Relaxed structures: Pnnm CuSe2(010) on Fm-3m Cu(100)

5 cells of CuSe2(010) on 15 of Cu(100), with [102] along [05-1]; the film is strained by +3.0% and −0.8% in the plane and −1.1% along its normal. The learned potential PET-MAD placed the film on the substrate, for up to three pairs of terminations. DFT then relaxed up to 6 Å on each side of the interface, with the rest of the substrate held and the rest of the film rigid, and the same atoms of each slab alone.

The interface (125 Cu and 40 Se atoms), relaxed in r2SCAN+rVV10:
165
Lattice="-5.0479 7.5718 0 -7.5718 -7.5718 0 0 0 38.4" pbc="T T F"
Cu -7.572 -5.049 7.539
Cu -10.096 -2.525 7.539
Cu -7.572 -2.525 7.539
Cu -5.048 -2.525 7.539
Cu -10.096 -0.001 7.539
Cu -7.572 -0.001 7.539
Cu -5.048 -0.001 7.539
Cu -2.524 -0.001 7.539
Cu -10.096 2.523 7.539
Cu -7.572 2.523 7.539
Cu -5.048 2.523 7.539
Cu -2.524 2.523 7.539
Cu -7.572 5.047 7.539
Cu -5.048 5.047 7.539
Cu -5.048 7.571 7.539
Cu -6.311 -6.311 9.257
Cu -8.834 -3.787 9.257
Cu -6.31 -3.787 9.257
Cu -3.787 -3.787 9.257
Cu -11.358 -1.263 9.257
Cu -8.834 -1.263 9.257
Cu -6.31 -1.263 9.257
Cu -3.787 -1.263 9.257
Cu -1.263 -1.263 9.257
Cu -8.834 1.261 9.257
Cu -6.31 1.261 9.257
Cu -3.787 1.261 9.257
Cu -1.263 1.261 9.257
Cu -6.31 3.784 9.257
Cu -3.787 3.784 9.257
Cu -7.571 -5.047 11.034
Cu -5.047 -5.047 11.034
Cu -10.095 -2.523 11.034
Cu -7.571 -2.523 11.034
Cu -5.047 -2.523 11.034
Cu -2.523 -2.523 11.034
Cu -10.095 0.001 11.034
Cu -7.571 0.001 11.034
Cu -5.047 0.001 11.034
Cu -2.523 0.001 11.034
Cu 0.001 0.001 11.034
Cu -7.571 2.525 11.034
Cu -5.047 2.525 11.034
Cu -2.523 2.525 11.034
Cu -5.047 5.049 11.034
Cu -6.31 -6.31 12.788
Cu -8.834 -3.786 12.788
Cu -6.31 -3.786 12.788
Cu -3.786 -3.786 12.788
Cu -11.358 -1.262 12.788
Cu -8.834 -1.262 12.788
Cu -6.31 -1.262 12.788
Cu -3.786 -1.262 12.788
Cu -1.262 -1.262 12.788
Cu -8.834 1.262 12.788
Cu -6.31 1.262 12.788
Cu -3.786 1.262 12.788
Cu -1.262 1.262 12.788
Cu -6.31 3.786 12.788
Cu -3.786 3.786 12.788
Cu -10.095 -2.502 14.549
Cu -5.043 -2.53 14.549
Cu -2.534 -2.53 14.549
Cu -2.522 2.516 14.542
Cu -7.567 -7.567 14.552
Cu -7.567 -5.045 14.559
Cu -7.56 -2.518 14.555
Cu -10.088 0.018 14.551
Cu -7.564 -0.003 14.554
Cu -5.051 -0.005 14.56
Cu -2.53 -0.012 14.554
Cu -10.086 2.528 14.558
Cu -7.576 2.529 14.553
Cu -5.059 2.523 14.554
Cu -5.051 5.048 14.555
Cu -6.301 -6.3 16.342
Cu -8.845 -3.77 16.282
Cu -6.287 -3.794 16.336
Cu -6.274 -1.283 16.344
Cu -3.788 -1.283 16.349
Cu -1.278 -1.273 16.309
Cu -11.352 -1.223 16.311
Cu -8.822 -1.223 16.328
Cu -3.781 1.244 16.311
Cu -1.262 1.233 16.308
Cu -8.809 1.284 16.338
Cu -6.324 1.261 16.322
Cu -6.347 3.788 16.342
Cu -3.776 3.789 16.29
Cu -3.795 -3.766 16.358
Cu -7.573 -2.554 17.998
Cu -4.996 2.561 18.022
Cu -2.556 2.588 18.042
Cu -5.082 5.008 18.022
Cu -7.579 -5.023 18.067
Cu -5.087 -5.04 18.102
Cu -10.057 -2.522 18.059
Cu -4.993 -0.073 18.102
Cu -7.552 -0.03 18.108
Cu -2.538 -0.01 18.113
Cu -10.047 0.062 18.115
Cu -5.055 7.548 18.104
Cu -7.607 2.615 18.165
Cu -7.544 5.069 18.176
Cu -5.065 -2.546 18.277
Se -6.185 1.291 19.612
Se -11.408 -1.52 19.726
Se -1.37 1.429 19.697
Se -3.093 -1.315 20.172
Se -9.159 3.405 20.157
Se -7.526 -2.251 20.268
Se -9.995 1.046 20.414
Cu -6.909 4.187 20.862
Cu -5.241 -1.927 21.028
Cu -2.846 2.796 21.185
Se -4.589 4.38 21.35
Cu -7.066 -6.072 21.368
Cu -8.315 -0.26 21.421
Se -8.19 -4.025 21.814
Se -6.019 0.281 21.92
Se -7.174 3.298 23.222
Se -7.549 -7.343 23.311
Se -3.437 1.75 23.312
Se -5.459 -2.786 23.351
Se -9.15 -1.199 23.433
Cu -7.893 -3.322 24.139
Cu -3.92 5.632 24.106
Cu -2.317 -0.267 24.176
Cu -5.897 1.152 24.188
Cu -9.424 2.715 24.2
Se -6.343 5.082 24.553
Se -6.734 -5.564 24.675
Se -4.651 -1.025 24.701
Se -2.716 3.512 24.723
Se -8.354 0.575 24.757
Se -7.522 -2.505 26.469
Se -11.055 -0.991 26.469
Se -1.969 0.523 26.469
Se -5.502 2.038 26.469
Se -9.036 3.552 26.469
Cu -7.157 -6.406 27.2
Cu -5.138 -1.863 27.2
Cu -8.671 -0.349 27.2
Cu -3.119 2.68 27.2
Cu -6.652 4.194 27.2
Se -8.305 -4.25 27.815
Se -2.752 -1.222 27.815
Se -6.285 0.293 27.815
Se -9.819 1.807 27.815
Se -4.266 4.836 27.815
Se -7.505 -7.191 29.712
Se -5.486 -2.647 29.712
Se -9.02 -1.133 29.712
Se -3.467 1.896 29.712
Se -7.001 3.41 29.712
Cu -7.927 -3.403 30.072
Cu -2.374 -0.374 30.072
Cu -5.908 1.14 30.072
Cu -9.441 2.655 30.072
Cu -3.889 5.683 30.072
Se -6.696 -5.372 30.973
Se -4.677 -0.829 30.973
Se -8.21 0.685 30.973
Se -2.658 3.714 30.973
Se -6.191 5.229 30.973

The strained slab of Pnnm CuSe2(010) alone (20 Cu and 40 Se atoms), relaxed in r2SCAN+rVV10:
60
Lattice="-5.0479 7.5718 0 -7.5718 -7.5718 0 0 0 24" pbc="T T F"
Se -3.904 -3.828 6.631
Se -7.438 -2.314 6.63
Se -10.971 -0.799 6.63
Se -1.885 0.715 6.63
Se -5.419 2.23 6.63
Cu -7.153 -6.395 7.521
Cu -5.134 -1.853 7.521
Cu -8.667 -0.338 7.521
Cu -3.115 2.691 7.521
Cu -6.648 4.205 7.521
Se -8.263 -4.158 7.853
Se -2.711 -1.129 7.852
Se -6.244 0.385 7.854
Se -9.777 1.9 7.854
Se -4.225 4.928 7.853
Se -7.544 -7.269 9.799
Se -5.525 -2.726 9.799
Se -9.059 -1.212 9.799
Se -3.505 1.817 9.799
Se -7.039 3.332 9.799
Cu -7.91 -3.363 10.437
Cu -2.357 -0.334 10.437
Cu -5.891 1.181 10.436
Cu -9.424 2.695 10.437
Cu -3.872 5.723 10.436
Se -6.767 -5.51 11.119
Se -4.748 -0.967 11.119
Se -8.281 0.547 11.119
Se -2.729 3.576 11.119
Se -6.262 5.09 11.119
Se -7.517 -2.482 12.845
Se -11.05 -0.967 12.845
Se -1.964 0.547 12.845
Se -5.497 2.062 12.845
Se -9.031 3.576 12.845
Cu -7.152 -6.382 13.576
Cu -5.133 -1.839 13.576
Cu -8.667 -0.325 13.576
Cu -3.114 2.704 13.576
Cu -6.647 4.218 13.576
Se -8.3 -4.226 14.192
Se -2.747 -1.198 14.192
Se -6.281 0.317 14.192
Se -9.814 1.831 14.192
Se -4.261 4.86 14.192
Se -7.5 -7.167 16.089
Se -5.481 -2.624 16.089
Se -9.015 -1.109 16.089
Se -3.462 1.92 16.089
Se -6.996 3.434 16.089
Cu -7.922 -3.379 16.449
Cu -2.369 -0.35 16.449
Cu -5.903 1.164 16.449
Cu -9.436 2.678 16.449
Cu -3.884 5.707 16.449
Se -6.691 -5.348 17.35
Se -4.672 -0.805 17.35
Se -8.205 0.709 17.35
Se -2.653 3.738 17.35
Se -6.186 5.252 17.35
